Relaxed crystal structures

ScMoAl (Pnma), relaxed in r2SCAN:
{"group": "Pnma", "cell": {"a": 7.591, "b": 3.372, "c": 8.638}, "sites": [["Sc", "4c", 0.0577, 0.25, 0.1686], ["Mo", "4c", 0.1017, 0.25, 0.5641], ["Al", "4c", 0.2444, 0.25, 0.8658]]}

Sc2Si (Pnma), relaxed in r2SCAN:
{"group": "Pnma", "cell": {"a": 6.113, "b": 4.233, "c": 9.105}, "sites": [["Sc", "4c", 0.0633, 0.25, 0.2042], ["Sc", "4c", 0.1668, 0.25, 0.544], ["Si", "4c", 0.2175, 0.25, 0.8626]]}
